Relaxed structures from a DFT study of Si on Ga's site at the As core of the 30° Shockley partial in GaAs (F-43m)

They can include metastable forms and reference structures, such as a clean host or a free molecule. Learned potentials proposed many of the starting structures, and made any amorphous part.

The defect in the dipole's cell (As288Ga287Si, charge +1), relaxed in r2SCAN:
576
Lattice="21.4436 -19.6645 0.9696 20.3312 19.6645 -0.8532 0 0 16.0337" pbc="T T T"
As 12.496 9.405 -0.357
Ga 28.726 10.238 -0.291
As 17.19 6.13 -0.184
As 24.152 6.128 -0.153
Ga 19.51 6.941 -0.152
Ga 26.458 6.945 -0.205
As 19.491 9.399 -0.165
As 26.428 9.4 -0.213
Ga 14.828 10.212 -0.232
Ga 21.808 10.215 -0.161
As 14.856 12.675 -0.204
Ga 24.132 13.498 -0.159
As 21.912 2.854 -0.071
Ga 17.245 3.675 -0.116
Ga 24.217 3.673 -0.096
As 21.819 12.674 -0.125
Ga 17.185 13.486 -0.133
As 24.19 15.953 -0.069
Ga 15.108 0.404 0.036
Ga 22.026 0.4 0.048
As 17.253 15.944 -0.043
Ga 19.583 16.777 -0.018
As 12.827 -0.422 0.111
Ga 26.863 -2.86 0.24
Ga 12.94 -2.859 0.287
As 29.297 -6.941 0.406
As 31.643 -3.589 0.398
Ga 10.693 -6.188 0.464
Ga 31.624 -6.073 0.499
As 10.638 -3.734 0.486
As 8.389 -6.989 0.582
Ga 6.163 -2.846 0.698
Ga 33.997 -2.812 0.864
As 6.269 -0.395 0.895
Ga 3.993 0.429 0.949
As 41.204 -0.423 1.12
Ga 38.92 0.414 1.179
As 4.237 2.88 1.21
As 34.161 -0.37 1.294
Ga 6.608 3.658 1.288
As 6.649 6.125 1.385
Ga 34.489 3.747 1.511
As 34.529 6.189 1.542
Ga 8.991 6.921 1.56
Ga 11.329 10.249 1.62
As 11.39 2.764 1.699
As 32.191 2.993 1.681
As 13.676 6.109 1.724
Ga 29.909 7.002 1.673
As 29.89 9.443 1.691
Ga 13.707 3.642 1.801
As 27.622 6.139 1.79
Ga 16.003 6.932 1.805
As 15.997 9.394 1.784
As 22.968 9.401 1.84
Ga 18.321 10.21 1.835
Ga 25.279 10.219 1.802
As 25.279 12.679 1.833
As 9.436 -0.671 1.881
As 18.426 2.858 1.909
As 25.382 2.857 1.912
Ga 20.739 3.671 1.92
Ga 27.68 3.681 1.852
As 20.679 6.127 1.86
Ga 22.992 6.943 1.851
As 18.343 12.67 1.873
Ga 20.664 13.491 1.888
Ga 23.043 16.789 1.949
As 23.22 -0.42 2.048
As 30.043 -0.411 1.955
Ga 25.521 0.403 2.011
As 20.724 15.949 1.976
As 16.241 -0.41 2.084
Ga 11.622 0.323 2.113
Ga 18.547 0.406 2.055
As 18.729 -16.787 2.217
Ga 21.043 -15.956 2.182
As 21.043 -3.685 2.189
Ga 16.394 -2.86 2.204
Ga 23.357 -2.873 2.194
As 21.111 -13.501 2.261
Ga 16.501 -12.668 2.317
Ga 23.434 -12.684 2.272
As 16.506 -10.217 2.337
As 23.455 -10.227 2.297
Ga 18.816 -9.405 2.295
Ga 25.783 -9.42 2.341
As 18.793 -6.951 2.273
As 25.772 -6.961 2.311
Ga 14.153 -6.143 2.341
Ga 21.105 -6.139 2.26
As 14.097 -3.69 2.281
As 28.054 -3.682 2.287
Ga 30.373 -2.825 2.324
Ga 28.098 -6.14 2.383
Ga 32.167 0.653 2.386
As 30.453 -10.264 2.489
Ga 11.87 -9.418 2.45
As 11.85 -6.966 2.459
As 32.794 -6.937 2.538
Si 9.536 -2.901 2.47
Ga 7.264 -6.195 2.615
As 7.307 -3.728 2.678
Ga 35.134 -6.154 2.758
As 35.19 -3.694 2.848
Ga 37.544 -2.893 2.938
As 2.862 -0.412 2.961
Ga 0.569 0.421 3.034
Ga 7.527 0.365 2.957
As 37.782 -0.438 3.162
Ga 35.5 0.365 3.263
As 7.787 2.813 3.308
As 35.617 2.853 3.468
Ga 10.156 3.58 3.621
As 10.162 6.068 3.602
Ga 33.378 7 3.559
Ga 31.085 3.85 3.693
As 31.051 6.265 3.682
Ga 12.488 6.924 3.701
As 12.494 9.401 3.652
Ga 28.736 10.219 3.72
As 14.919 2.847 3.845
As 28.842 2.862 3.844
As 17.185 6.124 3.825
Ga 26.462 6.949 3.8
As 19.489 9.395 3.842
As 26.43 9.402 3.797
Ga 14.824 10.215 3.776
Ga 21.806 10.212 3.848
As 14.848 12.681 3.806
As 21.914 2.854 3.933
Ga 17.242 3.668 3.893
Ga 24.217 3.67 3.909
As 24.157 6.126 3.853
Ga 19.506 6.937 3.857
As 21.819 12.671 3.882
Ga 17.179 13.487 3.878
Ga 24.134 13.492 3.856
As 24.192 15.95 3.924
Ga 22.051 0.4 4.037
Ga 28.915 0.379 3.98
As 17.24 15.946 3.975
Ga 19.569 16.778 3.991
As 19.753 -0.416 4.05
As 26.63 -0.423 4.057
Ga 15.056 0.402 4.083
As 22.191 -16.781 4.18
Ga 17.578 -15.963 4.236
Ga 24.525 -15.956 4.187
As 17.568 -3.687 4.205
As 24.534 -3.694 4.221
Ga 19.872 -2.868 4.18
As 12.74 -0.426 4.194
As 17.644 -13.505 4.306
As 24.592 -13.499 4.278
Ga 19.955 -12.684 4.271
Ga 26.929 -12.694 4.343
As 19.972 -10.227 4.296
Ga 15.349 -9.407 4.348
Ga 22.29 -9.412 4.297
As 15.325 -6.958 4.329
As 22.272 -6.956 4.273
Ga 17.63 -6.139 4.274
Ga 24.593 -6.149 4.3
Ga 12.935 -2.864 4.276
Ga 26.852 -2.869 4.256
As 13.045 -10.225 4.426
As 26.956 -10.229 4.36
As 29.3 -6.937 4.413
As 31.658 -3.587 4.403
Ga 29.29 -9.413 4.466
Ga 10.673 -6.164 4.47
Ga 31.63 -6.071 4.504
As 10.616 -3.678 4.464
As 8.385 -6.998 4.611
Ga 6.176 -2.879 4.754
Ga 34.036 -2.85 4.857
As 6.332 -0.428 4.931
Ga 32.247 0.65 4.87
Ga 4.037 0.426 4.977
As 41.163 -0.421 5.131
Ga 38.871 0.415 5.211
As 4.242 2.881 5.221
As 34.369 -0.435 5.288
Ga 6.6 3.677 5.292
As 6.647 6.138 5.387
Ga 34.509 3.753 5.484
As 34.536 6.193 5.542
As 32.226 2.974 5.644
Ga 8.99 6.924 5.568
Ga 11.328 10.25 5.628
As 11.379 2.781 5.721
As 13.674 6.108 5.736
Ga 29.904 7.006 5.713
As 29.89 9.442 5.716
Ga 13.716 3.642 5.817
Ga 27.671 3.684 5.83
As 27.617 6.14 5.799
Ga 16.003 6.931 5.814
As 15.995 9.393 5.79
As 22.958 9.389 5.848
Ga 18.321 10.206 5.843
Ga 25.268 10.2 5.814
As 18.435 2.856 5.913
As 25.376 2.856 5.92
Ga 20.745 3.669 5.926
As 20.679 6.124 5.867
Ga 22.99 6.935 5.857
As 18.343 12.665 5.877
As 25.257 12.65 5.85
Ga 20.662 13.487 5.894
As 30.239 -0.354 5.952
Ga 18.595 0.405 6.038
Ga 25.484 0.4 6.044
As 20.723 15.945 5.974
Ga 23.042 16.784 5.953
As 16.307 -0.422 6.053
As 23.195 -0.424 6.067
As 18.718 -16.786 6.229
Ga 21.036 -15.955 6.193
As 21.041 -3.687 6.198
Ga 16.4 -2.874 6.197
Ga 23.353 -2.876 6.203
As 21.107 -13.499 6.271
Ga 16.506 -12.665 6.32
Ga 23.431 -12.68 6.281
As 16.507 -10.217 6.344
As 23.456 -10.222 6.306
Ga 18.817 -9.405 6.303
As 18.791 -6.952 6.282
As 25.78 -6.952 6.321
Ga 14.164 -6.161 6.337
Ga 21.104 -6.141 6.269
As 14.102 -3.711 6.264
As 28.076 -3.662 6.292
Ga 30.402 -2.788 6.323
Ga 11.616 0.375 6.262
Ga 11.877 -9.443 6.437
Ga 25.785 -9.413 6.353
As 11.867 -7.002 6.427
Ga 28.108 -6.125 6.39
As 30.452 -10.262 6.497
As 32.79 -6.936 6.549
Ga 7.229 -6.212 6.641
Ga 9.507 -2.983 6.622
As 7.223 -3.775 6.734
Ga 35.128 -6.153 6.777
As 35.174 -3.691 6.882
As 2.843 -0.414 6.949
Ga 37.522 -2.879 6.955
Ga 0.562 0.424 7.016
Ga 7.341 0.431 7.022
As 37.698 -0.417 7.205
As 9.518 -0.607 7.285
Ga 35.401 0.445 7.345
As 7.756 2.852 7.322
As 35.596 2.904 7.487
Ga 10.153 3.593 7.649
As 10.155 6.076 7.614
Ga 33.376 6.985 7.565
Ga 31.085 3.728 7.681
As 31.07 6.179 7.681
Ga 12.487 6.927 7.712
As 12.493 9.403 7.659
Ga 28.724 10.227 7.733
As 28.812 2.883 7.843
As 17.193 6.131 7.833
Ga 26.457 6.938 7.812
As 26.427 9.39 7.807
Ga 14.826 10.211 7.784
As 14.853 12.673 7.812
Ga 28.997 0.438 7.916
As 14.947 2.85 7.851
As 21.915 2.852 7.943
Ga 17.259 3.678 7.898
Ga 24.218 3.671 7.919
As 24.151 6.124 7.863
Ga 19.512 6.94 7.864
As 19.487 9.396 7.851
Ga 21.802 10.208 7.857
As 21.805 12.665 7.894
Ga 17.182 13.484 7.881
Ga 24.116 13.483 7.869
As 24.141 15.937 7.948
As 26.696 -0.411 8.035
As 17.247 15.943 7.97
Ga 19.575 16.777 7.993
As 12.963 -0.458 8.145
As 19.744 -0.417 8.068
Ga 15.21 0.409 8.059
Ga 22.038 0.398 8.056
As 22.19 -16.781 8.186
Ga 17.575 -15.955 8.249
Ga 24.523 -15.953 8.199
As 17.563 -3.69 8.212
As 24.54 -3.686 8.228
Ga 19.868 -2.87 8.187
As 17.639 -13.498 8.317
As 24.59 -13.498 8.284
Ga 19.952 -12.68 8.281
As 19.971 -10.223 8.306
Ga 22.289 -9.409 8.306
As 15.321 -6.965 8.339
As 22.273 -6.952 8.282
Ga 17.626 -6.142 8.284
Ga 24.596 -6.143 8.308
Ga 12.986 -2.917 8.293
Ga 26.861 -2.861 8.257
Ga 26.929 -12.701 8.357
As 13.037 -10.235 8.434
As 26.956 -10.234 8.371
Ga 15.343 -9.416 8.357
As 29.296 -6.938 8.423
As 31.643 -3.588 8.415
Ga 29.288 -9.414 8.475
Ga 10.73 -6.3 8.476
Ga 31.624 -6.071 8.515
As 10.754 -3.893 8.474
As 8.393 -7.005 8.618
Ga 6.105 -2.886 8.761
Ga 33.998 -2.811 8.88
As 6.15 -0.424 8.953
Ga 3.908 0.44 9.009
As 41.189 -0.423 9.123
Ga 38.908 0.416 9.188
As 4.222 2.884 9.239
As 34.162 -0.369 9.308
Ga 6.594 3.669 9.329
As 6.643 6.133 9.409
Ga 34.488 3.752 9.529
As 34.526 6.194 9.563
Ga 8.987 6.924 9.585
Ga 11.328 10.251 9.637
As 11.429 2.8 9.712
As 32.19 2.993 9.698
As 13.689 6.126 9.741
Ga 29.907 6.996 9.691
As 29.893 9.433 9.711
As 9.583 -0.63 9.845
Ga 13.743 3.667 9.819
As 27.62 6.134 9.808
Ga 16.014 6.942 9.822
As 15.999 9.401 9.801
Ga 25.27 10.207 9.819
As 18.439 2.858 9.924
As 25.38 2.855 9.929
Ga 20.747 3.672 9.935
Ga 27.678 3.678 9.87
As 20.681 6.126 9.876
Ga 22.991 6.939 9.868
As 22.961 9.393 9.857
Ga 18.322 10.211 9.853
As 18.336 12.669 9.89
As 25.266 12.658 9.852
Ga 20.654 13.487 9.907
As 30.042 -0.41 9.973
Ga 25.518 0.401 10.029
As 20.7 15.943 9.993
Ga 23.011 16.78 9.974
As 16.322 -0.42 10.093
As 23.217 -0.42 10.068
Ga 11.781 0.382 10.098
Ga 18.603 0.408 10.068
As 18.723 -16.786 10.233
Ga 21.037 -15.953 10.199
As 21.038 -3.684 10.208
Ga 16.418 -2.873 10.218
Ga 23.353 -2.873 10.211
As 21.107 -13.498 10.278
Ga 16.499 -12.666 10.336
Ga 23.43 -12.682 10.29
As 23.453 -10.225 10.315
Ga 18.813 -9.404 10.313
As 18.789 -6.95 10.293
As 25.771 -6.96 10.33
Ga 21.102 -6.138 10.278
As 14.132 -3.715 10.299
As 28.052 -3.681 10.305
Ga 30.373 -2.824 10.342
As 16.502 -10.216 10.357
Ga 25.781 -9.419 10.363
Ga 14.167 -6.164 10.354
Ga 28.096 -6.139 10.401
Ga 9.58 -3.023 10.448
Ga 32.167 0.653 10.404
As 30.451 -10.261 10.507
Ga 11.887 -9.464 10.468
As 11.883 -7.034 10.476
As 32.793 -6.936 10.555
Ga 7.238 -6.185 10.639
As 7.257 -3.745 10.707
Ga 35.133 -6.153 10.775
As 35.19 -3.693 10.865
Ga 7.492 0.366 10.907
Ga 37.544 -2.892 10.955
As 2.781 -0.42 10.988
Ga 0.512 0.427 11.054
As 37.78 -0.437 11.178
Ga 35.498 0.367 11.281
As 7.811 2.803 11.317
As 35.614 2.856 11.486
As 10.167 6.067 11.616
Ga 33.378 7.001 11.589
Ga 10.187 3.577 11.654
Ga 31.085 3.849 11.712
As 31.051 6.264 11.701
Ga 12.492 6.93 11.719
As 12.495 9.406 11.668
Ga 28.734 10.229 11.734
As 17.194 6.131 11.841
Ga 26.462 6.949 11.818
As 26.431 9.4 11.812
Ga 14.825 10.218 11.794
As 14.847 12.683 11.824
As 14.942 2.855 11.86
As 28.841 2.861 11.863
Ga 17.256 3.676 11.908
Ga 24.217 3.67 11.928
As 24.157 6.126 11.871
Ga 19.512 6.941 11.873
As 19.489 9.397 11.859
Ga 21.805 10.212 11.864
As 21.813 12.668 11.899
Ga 17.177 13.488 11.898
Ga 24.124 13.492 11.869
As 24.168 15.946 11.943
Ga 28.913 0.379 11.999
As 21.914 2.854 11.952
As 17.236 15.946 11.996
Ga 19.565 16.777 12.016
As 12.859 -0.433 12.149
As 19.759 -0.414 12.085
As 26.627 -0.422 12.076
Ga 15.132 0.407 12.062
Ga 22.055 0.401 12.063
As 22.178 -16.78 12.199
Ga 24.514 -15.951 12.215
As 17.566 -3.685 12.237
As 24.531 -3.692 12.239
Ga 19.871 -2.868 12.204
Ga 17.575 -15.961 12.254
As 17.641 -13.502 12.325
As 24.587 -13.496 12.297
Ga 19.952 -12.682 12.29
As 19.968 -10.224 12.316
Ga 22.287 -9.411 12.315
As 22.268 -6.954 12.292
Ga 17.628 -6.137 12.298
Ga 24.591 -6.148 12.319
Ga 12.952 -2.887 12.283
Ga 26.85 -2.869 12.274
Ga 26.928 -12.699 12.373
As 26.956 -10.233 12.381
Ga 15.347 -9.405 12.373
As 15.323 -6.957 12.36
As 29.3 -6.937 12.431
As 31.659 -3.586 12.42
As 13.044 -10.226 12.467
Ga 29.29 -9.413 12.486
Ga 10.71 -6.199 12.467
Ga 31.63 -6.071 12.522
As 10.691 -3.769 12.483
As 8.398 -6.993 12.616
Ga 6.139 -2.863 12.739
Ga 34.037 -2.849 12.875
As 6.261 -0.411 12.905
Ga 32.249 0.648 12.888
Ga 3.99 0.422 12.97
As 41.146 -0.421 13.163
Ga 38.857 0.415 13.236
As 4.239 2.873 13.234
As 34.372 -0.435 13.307
Ga 6.617 3.635 13.318
As 6.654 6.111 13.406
Ga 34.509 3.754 13.507
As 34.536 6.194 13.569
Ga 8.993 6.916 13.586
Ga 11.328 10.249 13.646
As 9.433 -0.566 13.722
As 11.42 2.79 13.727
As 32.226 2.974 13.662
As 13.686 6.124 13.749
Ga 29.904 7.01 13.731
As 29.89 9.448 13.731
Ga 13.728 3.662 13.827
Ga 27.671 3.686 13.849
As 27.617 6.143 13.817
Ga 16.011 6.941 13.829
As 16.001 9.401 13.807
Ga 25.272 10.21 13.826
As 18.433 2.858 13.935
As 25.375 2.857 13.939
Ga 20.744 3.671 13.946
As 20.68 6.126 13.885
Ga 22.992 6.939 13.874
As 22.962 9.394 13.864
Ga 18.325 10.211 13.86
As 18.345 12.669 13.896
As 25.268 12.662 13.857
Ga 20.665 13.49 13.912
As 30.239 -0.354 13.969
As 20.728 15.947 13.999
Ga 23.048 16.785 13.976
As 16.287 -0.414 14.088
As 23.192 -0.422 14.094
Ga 11.608 0.345 14.119
Ga 18.581 0.407 14.07
Ga 25.482 0.402 14.067
As 18.714 -16.786 14.247
Ga 21.031 -15.955 14.213
As 21.038 -3.685 14.222
Ga 16.389 -2.866 14.231
Ga 23.351 -2.874 14.224
As 21.106 -13.499 14.289
Ga 16.506 -12.663 14.342
Ga 23.429 -12.679 14.301
As 23.455 -10.221 14.323
Ga 18.815 -9.402 14.324
As 25.78 -6.952 14.337
As 18.789 -6.949 14.306
Ga 21.101 -6.139 14.29
As 14.088 -3.693 14.309
As 28.076 -3.662 14.309
Ga 30.402 -2.788 14.34
As 16.506 -10.213 14.368
Ga 25.785 -9.413 14.372
Ga 14.155 -6.143 14.365
Ga 28.108 -6.125 14.407
As 30.453 -10.268 14.513
Ga 11.873 -9.419 14.479
As 11.855 -6.973 14.476
Ga 9.514 -2.843 14.481
As 32.79 -6.937 14.566
Ga 7.237 -6.176 14.634
As 7.252 -3.739 14.706
Ga 35.128 -6.153 14.795
As 35.174 -3.691 14.901
Ga 37.523 -2.88 14.977
As 2.842 -0.415 14.965
Ga 0.563 0.423 15.042
Ga 7.575 0.357 14.968
As 37.698 -0.419 15.233
As 7.796 2.812 15.341
Ga 35.402 0.442 15.366
As 35.598 2.901 15.506
Ga 10.164 3.584 15.649
As 10.166 6.071 15.627
Ga 33.374 6.995 15.59
Ga 31.086 3.73 15.699
As 31.071 6.182 15.699
Ga 12.49 6.929 15.726
Ga 28.999 0.439 15.933
As 14.93 2.852 15.868
As 28.814 2.885 15.86
As 19.725 -0.414 16.1
As 26.699 -0.41 16.052
As 22.193 -16.781 16.201
Ga 24.528 -15.955 16.21
As 17.556 -3.682 16.241
As 24.542 -3.686 16.245
Ga 19.863 -2.867 16.211
Ga 17.576 -15.957 16.269
As 17.642 -13.5 16.335
As 24.593 -13.499 16.3
Ga 19.954 -12.681 16.3
As 19.973 -10.224 16.323
Ga 22.291 -9.409 16.324
As 22.275 -6.953 16.299
Ga 17.62 -6.136 16.307
Ga 24.597 -6.143 16.324
Ga 26.936 -12.709 16.369
As 26.958 -10.24 16.385
Ga 15.341 -9.405 16.38
As 15.313 -6.953 16.365
As 13.033 -10.221 16.467
Ga 29.29 -9.417 16.491
